LiAuZn2Ge (I4mm)

LiAuZn2Ge was built from CaAuZn2Ge (I4mm; itself a constructed crystal) by replacing Ca by Li.

How was it computed?
Structure relaxed by PBEsol in a DFT program. Relaxed separately: the hybrid HSE06, the machine-learned potential PET-OMat-S and r2SCAN.

Computing times, on virtual CPUs of a shared AMD EPYC server
Method | k-points | One run
PBEsol | 9×9×9 | 37 s on 1 CPU
r2SCAN | 9×9×9 | 34 s on 1 CPU
HSE06 | 7×7×7 | 52 s on 4 CPUs
PET-OMat-S | n/a | under 1 s on 1 CPU
One run is the wall time to compute the 5-atom cell from scratch, at fixed geometry with those k-points, plus any analysis of its bands, orbitals and charges, which differs between methods.

A machine-learned potential finds that this structure, once disturbed, distorts and gains at least 32 meV per atom. HSE06 tends to make a metal's bands too wide and its moments too large, so a GGA is often nearer to measurement. The density of states is a broadened average over interpolated bands, and can be 20% or more from the value at the Fermi level itself.

Where are the atoms?
Tetragonal, I4mm (No. 107), with a = 3.740 Å, c = 12.130 Å
Li 2a (0, 0, 0.0174)
Zn 4b (0, 1/2, 0.2559)
Ge 2a (0, 0, 0.4003)
Au 2a (0, 0, 0.6037)

What is known of its stability?
At 0 K, PBEsol finds no imaginary vibration at the zone centre, though r2SCAN finds it unstable against strain.

What does the calculation predict?
Method | Formation energy (eV/atom) | Volume per atom (Å³) | Density of states at E_F (states/eV per atom) | Highest phonon at Γ (cm⁻¹)
PBEsol | −0.169 | 16.97 | 0.36 | 247
HSE06 | −0.145 | 17.70 | 0.36 | 233
PET-OMat-S | −0.198 | 18.03 | n/a | 217
r2SCAN | −0.177 | 17.42 | 0.36 | 232

It has no band gap in PBEsol. It has none in HSE06 either.